Relaxed structures from a DFT study of La in place of Hf paired with a vacancy of O at the 180° domain wall on (100) in polar orthorhombic (Pca21) HfO2

They can include metastable forms and reference structures, such as a clean host or a free molecule. Learned potentials proposed many of the starting structures, and made any amorphous part.

The defect with the wall at one place (Hf63LaO127, charge +1), relaxed in r2SCAN+rVV10:
191
Lattice="5.0433 5.0175 0 -5.0433 5.0175 0 -0.0796 -0.0986 41.7542" pbc="T T T"
Hf -4.94 4.929 0.158
Hf 0.103 4.929 0.158
O -2.784 5.777 0.61
O 2.26 5.777 0.61
O -1.238 3.403 1.26
O -1.238 8.42 1.259
O 1.282 3.595 1.365
O 1.282 8.612 1.364
O -0.467 0.783 1.949
O -0.467 5.801 1.949
Hf -2.4 4.887 2.42
Hf 2.643 4.887 2.42
Hf 0.07 2.565 2.758
Hf 0.07 7.582 2.758
O -3.082 6.622 3.244
O 1.962 6.621 3.244
O 3.874 3.939 3.85
O -1.169 3.939 3.85
O -3.696 3.927 3.978
O 1.347 3.927 3.979
O -0.592 1.587 4.53
O -0.592 6.604 4.53
Hf -2.438 2.558 5.014
Hf -2.438 7.575 5.014
Hf 0.083 4.886 5.361
Hf 0.084 9.904 5.36
O -3.121 5.869 5.886
O 1.922 5.87 5.887
O -1.182 3.518 6.441
O -1.182 8.537 6.439
O 1.341 3.519 6.594
O 1.341 8.535 6.592
O -0.604 0.848 7.141
O -0.604 5.865 7.141
Hf -2.443 4.895 7.623
Hf 2.601 4.894 7.623
Hf 0.072 2.563 7.966
Hf 0.072 7.58 7.964
O -3.134 6.598 8.507
O 1.907 6.594 8.511
O 3.854 3.929 9.045
O -1.189 3.931 9.051
O -3.71 3.936 9.201
O 1.334 3.936 9.208
O -0.618 1.585 9.751
O -0.615 6.603 9.753
Hf -2.454 2.559 10.229
Hf -2.451 7.577 10.23
Hf 0.067 4.893 10.573
Hf 0.065 9.909 10.571
O -3.146 5.877 11.122
O 1.891 5.886 11.139
O -1.197 3.529 11.666
O -1.194 8.547 11.65
O 1.329 3.52 11.822
O 1.33 8.527 11.81
O -0.626 0.866 12.36
O -0.631 5.87 12.367
Hf -2.462 4.9 12.831
Hf 2.589 4.891 12.841
Hf 0.048 2.581 13.184
Hf 0.061 7.574 13.18
O -3.181 6.592 13.746
O 1.873 6.554 13.8
O 3.849 3.916 14.243
O -1.203 3.952 14.298
O -3.697 3.932 14.376
O 1.325 3.969 14.446
O -0.671 1.599 14.953
O -0.603 6.617 15.001
Hf -2.486 2.576 15.446
Hf 2.569 2.558 15.444
Hf -4.944 4.925 15.727
Hf 0.035 4.881 15.83
O -3.093 5.871 16.352
O 1.781 6.043 16.652
O -1.223 8.593 16.828
O -1.234 3.504 16.907
O 1.318 3.513 17.01
O 1.296 8.567 16.962
O -0.471 0.815 17.473
O -0.731 5.835 17.6
Hf -2.513 4.858 18.104
Hf 2.745 4.905 18.097
Hf 0.007 7.557 18.265
Hf 0.027 2.629 18.387
O -3.438 6.44 19.148
O -1.21 8.724 19.354
O -3.618 3.563 19.457
O 3.448 6.438 19.462
O -1.145 3.933 19.582
O 1.381 4.003 19.578
O -0.36 6.594 20.128
Hf -2.328 7.575 20.766
Hf -2.482 2.638 20.885
La -4.943 5.079 20.909
Hf 0.114 4.889 21.094
O -2.682 5.759 21.525
O 2.01 5.822 21.557
O -1.125 3.441 22.14
O 1.347 3.407 22.172
O -1.192 8.468 22.181
O 1.355 8.551 22.311
O -0.514 0.847 22.996
O -0.369 5.751 22.952
Hf -2.375 4.883 23.404
Hf 2.616 4.891 23.376
Hf 0.18 2.573 23.742
Hf 0.129 7.59 23.707
O -2.76 6.725 24.066
O 2.209 6.724 24.083
O -1.244 3.766 24.821
O 3.786 3.807 24.822
O -3.773 4.125 24.836
O 1.277 4.125 24.818
O 0.327 1.713 25.588
O 0.235 6.737 25.579
Hf -2.665 2.56 25.98
Hf 2.421 2.562 25.99
Hf -0.091 4.887 26.319
Hf -0.085 9.907 26.309
O -2.048 5.79 26.71
O 3.003 5.807 26.703
O 1.182 3.481 27.379
O 1.171 8.493 27.388
O -1.349 3.523 27.482
O -1.347 8.545 27.488
O 0.546 0.802 28.073
O 0.55 5.824 28.064
Hf -2.628 4.867 28.571
Hf 2.42 4.871 28.568
Hf -0.1 2.546 28.906
Hf -0.1 7.565 28.914
O -1.959 6.598 29.372
O 3.084 6.601 29.373
O -3.882 3.924 29.967
O 1.162 3.925 29.96
O -1.361 3.914 30.101
O 3.682 3.914 30.102
O 0.571 1.576 30.654
O 0.574 6.591 30.652
Hf -2.625 2.549 31.173
Hf 2.416 2.548 31.172
Hf -0.103 4.877 31.515
Hf -0.103 9.897 31.516
O -1.948 5.851 32.004
O 3.095 5.851 32.005
O 1.157 3.504 32.563
O 1.157 8.521 32.565
O -1.366 3.507 32.712
O -1.366 8.525 32.712
O 0.575 0.838 33.263
O 0.574 5.855 33.262
Hf -2.627 4.878 33.778
Hf 2.416 4.878 33.778
Hf -0.109 2.547 34.121
Hf -0.109 7.565 34.12
O -1.951 6.592 34.621
O 3.093 6.592 34.621
O -3.892 3.921 35.171
O 1.151 3.921 35.171
O -1.37 3.924 35.32
O 3.673 3.924 35.32
O 0.568 1.574 35.88
O 0.568 6.592 35.88
Hf -2.635 2.553 36.382
Hf 2.408 2.553 36.382
Hf -0.111 4.88 36.727
Hf -0.111 9.898 36.727
O -1.957 5.855 37.234
O 3.086 5.855 37.234
O 1.146 3.515 37.784
O 1.146 8.532 37.784
O -1.381 3.499 37.91
O -1.381 8.517 37.91
O 0.533 0.817 38.52
O 0.533 5.834 38.52
Hf -2.62 4.877 38.983
Hf 2.424 4.877 38.983
Hf -0.146 2.553 39.322
Hf -0.146 7.571 39.322
O -2.077 6.654 39.814
O 2.966 6.654 39.814
O -3.833 3.849 40.396
O 1.21 3.849 40.396
O -1.314 4.035 40.502
O 3.73 4.035 40.502
O 0.243 1.667 41.151
O 0.243 6.684 41.151
Hf -2.652 2.514 41.583
Hf 2.391 2.514 41.583

The defect with the wall at one place (Hf63LaO127, charge +1), relaxed in r2SCAN+rVV10:
191
Lattice="5.0433 5.0175 0 -5.0433 5.0175 0 -0.0796 -0.0986 41.7542" pbc="T T T"
Hf -4.939 4.931 0.158
Hf 0.105 4.931 0.158
O -2.783 5.778 0.611
O 2.26 5.778 0.611
O -1.237 3.403 1.26
O -1.237 8.42 1.259
O 1.283 3.595 1.365
O 1.283 8.613 1.365
O -0.467 0.783 1.949
O -0.467 5.801 1.949
Hf -2.399 4.886 2.42
Hf 2.644 4.886 2.42
Hf 0.07 2.564 2.758
Hf 0.07 7.582 2.758
O -3.081 6.62 3.245
O 1.962 6.62 3.245
O -1.169 3.937 3.851
O 3.875 3.937 3.85
O -3.695 3.925 3.979
O 1.348 3.925 3.98
O -0.592 1.585 4.53
O -0.592 6.602 4.53
Hf -2.438 2.555 5.015
Hf -2.438 7.573 5.015
Hf 0.083 4.883 5.362
Hf 0.084 9.901 5.361
O -3.121 5.867 5.887
O 1.922 5.867 5.888
O -1.182 3.515 6.442
O -1.182 8.533 6.44
O 1.341 3.516 6.595
O 1.341 8.532 6.594
O -0.605 0.845 7.142
O -0.605 5.861 7.143
Hf -2.443 4.89 7.624
Hf 2.6 4.89 7.623
Hf 0.072 2.559 7.967
Hf 0.072 7.577 7.965
O -3.136 6.592 8.508
O 1.905 6.589 8.513
O 3.853 3.923 9.046
O -1.19 3.925 9.052
O -3.711 3.931 9.204
O 1.334 3.931 9.21
O -0.619 1.579 9.752
O -0.616 6.597 9.754
Hf -2.455 2.553 10.231
Hf -2.452 7.57 10.232
Hf 0.066 4.887 10.575
Hf 0.063 9.903 10.572
O -3.148 5.871 11.124
O 1.889 5.88 11.141
O -1.199 3.523 11.667
O -1.195 8.54 11.651
O 1.327 3.513 11.824
O 1.328 8.52 11.812
O -0.629 0.859 12.361
O -0.634 5.863 12.368
Hf -2.464 4.892 12.833
Hf 2.588 4.883 12.842
Hf 0.046 2.573 13.186
Hf 0.058 7.566 13.181
O -3.185 6.582 13.749
O 1.868 6.543 13.806
O 3.848 3.908 14.244
O -1.206 3.944 14.3
O -3.699 3.923 14.38
O 1.324 3.958 14.45
O -0.677 1.59 14.951
O -0.607 6.607 15.002
Hf 2.567 2.547 15.447
Hf -2.49 2.567 15.45
Hf -4.946 4.918 15.729
Hf 0.032 4.871 15.831
O -3.101 5.864 16.358
O 1.77 6.042 16.666
O -1.224 8.584 16.828
O -1.236 3.491 16.909
O 1.318 3.508 17.018
O 1.292 8.565 16.968
O -0.489 0.816 17.468
O -0.74 5.822 17.592
Hf -2.511 4.84 18.108
Hf 2.746 4.896 18.1
Hf 0.003 7.538 18.264
Hf 0.027 2.617 18.392
O -3.445 6.418 19.15
O -1.205 8.717 19.349
O -3.607 3.514 19.464
O 3.468 6.414 19.491
O -1.144 3.921 19.581
O 1.384 3.99 19.59
O -0.409 6.573 20.112
Hf -2.339 7.574 20.765
Hf -2.464 2.615 20.903
La -4.925 5.049 20.9
Hf 0.105 4.891 21.099
O -2.724 5.793 21.561
O 1.953 5.841 21.575
O -1.12 3.458 22.144
O 1.354 3.432 22.207
O -1.183 8.436 22.188
O 1.38 8.559 22.345
O -0.646 0.914 22.877
O -0.438 5.786 22.917
Hf -2.365 4.887 23.418
Hf 2.619 4.859 23.373
Hf 0.126 7.574 23.733
Hf 0.124 2.552 23.759
O -3.057 6.614 24.172
O 1.997 6.61 24.198
O -1.145 3.896 24.781
O 3.89 3.922 24.767
O -3.672 3.934 24.897
O 1.371 3.942 24.869
O -0.473 6.641 25.546
O -0.447 1.623 25.56
Hf -2.415 2.532 25.994
Hf -2.409 7.565 25.994
Hf -4.891 4.857 26.321
Hf 0.156 4.87 26.324
O -2.785 5.72 26.686
O 2.251 5.707 26.692
O 1.269 3.304 27.434
O -1.251 3.644 27.432
O 1.27 8.317 27.443
O -1.253 8.656 27.433
O 0.279 0.698 28.183
O 0.271 5.72 28.181
Hf -2.644 4.867 28.587
Hf 2.398 4.864 28.593
Hf -0.093 2.542 28.915
Hf -0.092 7.563 28.921
O -2.049 6.647 29.321
O 2.996 6.646 29.318
O -3.871 3.954 29.994
O 1.17 3.952 29.991
O -1.352 3.905 30.096
O 3.691 3.906 30.097
O 0.542 1.609 30.678
O 0.545 6.624 30.677
Hf -2.63 2.561 31.174
Hf 2.412 2.559 31.174
Hf -0.104 4.883 31.515
Hf -0.103 9.902 31.516
O -1.963 5.849 31.985
O 3.081 5.85 31.984
O 1.158 3.509 32.573
O 1.158 8.525 32.574
O -1.365 3.516 32.711
O -1.365 8.534 32.711
O 0.567 0.84 33.267
O 0.566 5.857 33.267
Hf -2.629 4.884 33.777
Hf 2.414 4.885 33.776
Hf -0.108 2.555 34.121
Hf -0.108 7.573 34.12
O -1.954 6.601 34.615
O 3.089 6.601 34.615
O -3.89 3.929 35.174
O 1.153 3.929 35.174
O -1.369 3.93 35.319
O 3.675 3.93 35.319
O 0.566 1.582 35.882
O 0.566 6.599 35.881
Hf -2.634 2.558 36.38
Hf 2.41 2.558 36.38
Hf -0.11 4.885 36.727
Hf -0.11 9.903 36.727
O -1.957 5.859 37.232
O 3.086 5.859 37.232
O 1.148 3.518 37.785
O 1.148 8.536 37.785
O -1.379 3.503 37.909
O -1.379 8.521 37.909
O 0.534 0.82 38.52
O 0.534 5.838 38.52
Hf -2.618 4.88 38.983
Hf 2.425 4.88 38.983
Hf -0.145 2.557 39.322
Hf -0.145 7.575 39.322
O -2.075 6.656 39.814
O 2.968 6.656 39.813
O -3.831 3.851 40.396
O 1.212 3.851 40.396
O -1.312 4.038 40.502
O 3.731 4.038 40.502
O 0.245 1.669 41.151
O 0.245 6.686 41.15
Hf -2.651 2.515 41.582
Hf 2.392 2.515 41.582
